Relaxed structures: Fm-3m Ag(100) on Fm-3m ZrN(100)

5 cells of Ag(100) on 4 of ZrN(100), with [031] along [011]; the film is strained by +0.3% and +0.3% in the plane and −0.5% along its normal. The learned potential PET-MAD placed the film on the substrate, for up to three pairs of terminations. DFT then relaxed up to 6 Å on each side of the interface, with the rest of the substrate held and the rest of the film rigid, and the same atoms of each slab alone.

The interface (Ag30N24Zr24), relaxed in r2SCAN+rVV10:
78
Lattice="6.4773 0 0 0 6.4773 0 0 0 38.4" pbc="T T F"
N 0.004 0.001 7.02
N 3.243 0.001 7.02
N 0.004 3.24 7.02
N 3.243 3.24 7.02
Zr 1.621 1.62 7.224
Zr 4.859 1.62 7.224
Zr 1.621 4.858 7.224
Zr 4.859 4.858 7.224
N 1.621 1.619 9.375
N 4.86 1.619 9.375
Zr -0.001 3.237 9.408
Zr 3.238 3.237 9.408
N 1.621 4.857 9.375
N 4.86 4.857 9.375
Zr -0.001 6.476 9.408
Zr 3.238 6.476 9.408
N 0 0 11.685
N 3.239 0 11.685
Zr 1.619 1.619 11.685
Zr 4.858 1.619 11.685
N 0 3.239 11.685
N 3.239 3.239 11.685
Zr 1.619 4.858 11.685
Zr 4.858 4.858 11.685
Zr 0 0 13.975
Zr 3.239 0 13.975
N 1.619 1.619 13.975
N 4.858 1.619 13.975
Zr 0 3.239 13.975
Zr 3.239 3.239 13.975
N 1.619 4.858 13.975
N 4.858 4.858 13.975
Zr 4.858 1.619 16.25
N 3.24 0.002 16.342
Zr 1.619 1.619 16.251
N 3.237 3.24 16.341
N 6.476 3.237 16.341
Zr 1.62 4.858 16.25
Zr 4.858 4.858 16.252
N 0.002 6.476 16.342
N 1.62 1.619 18.531
N 4.858 1.619 18.493
N 1.62 4.857 18.493
N 4.858 4.857 18.469
Zr 3.279 0.028 18.561
Zr 6.437 3.21 18.561
Zr 3.211 3.278 18.561
Zr 0.028 6.436 18.562
Ag 1.585 1.6 21.123
Ag 5.434 0.3 21.326
Ag 4.21 2.894 21.333
Ag 0.282 4.224 21.335
Ag 2.878 5.448 21.323
Ag 3.493 0.948 23.292
Ag 6.152 2.244 23.293
Ag 2.232 3.508 23.292
Ag 4.819 4.837 23.342
Ag 0.935 6.166 23.292
Ag 5.458 0.312 25.319
Ag 1.584 1.598 25.342
Ag 4.186 2.881 25.318
Ag 0.298 4.2 25.318
Ag 2.867 5.472 25.32
Ag 3.526 0.949 27.349
Ag 6.117 2.245 27.349
Ag 2.231 3.54 27.349
Ag 4.822 4.836 27.349
Ag 0.935 6.131 27.349
Ag 5.466 0.3 29.387
Ag 1.58 1.595 29.387
Ag 4.17 2.891 29.387
Ag 0.284 4.186 29.387
Ag 2.875 5.482 29.387
Ag 3.521 0.949 31.384
Ag 6.112 2.244 31.384
Ag 2.226 3.54 31.384
Ag 4.817 4.835 31.384
Ag 0.93 6.13 31.384

The strained slab of Fm-3m Ag(100) alone (Ag30), relaxed in r2SCAN+rVV10:
30
Lattice="6.4773 0 0 0 6.4773 0 0 0 24" pbc="T T F"
Ag 5.466 0.302 6.951
Ag 1.58 1.597 6.951
Ag 4.17 2.893 6.951
Ag 0.284 4.188 6.951
Ag 2.875 5.484 6.951
Ag 3.524 0.949 8.949
Ag 6.115 2.244 8.949
Ag 2.229 3.54 8.949
Ag 4.819 4.835 8.949
Ag 0.933 6.13 8.949
Ag 5.469 0.3 10.986
Ag 1.583 1.596 10.986
Ag 4.173 2.891 10.986
Ag 0.287 4.187 10.986
Ag 2.878 5.482 10.986
Ag 3.527 0.948 13.014
Ag 6.118 2.244 13.014
Ag 2.232 3.539 13.014
Ag 4.823 4.835 13.014
Ag 0.936 6.13 13.014
Ag 5.467 0.299 15.051
Ag 1.581 1.594 15.051
Ag 4.172 2.889 15.051
Ag 0.285 4.185 15.051
Ag 2.876 5.481 15.051
Ag 3.522 0.948 17.048
Ag 6.113 2.243 17.048
Ag 2.227 3.538 17.048
Ag 4.818 4.834 17.048
Ag 0.932 6.129 17.048
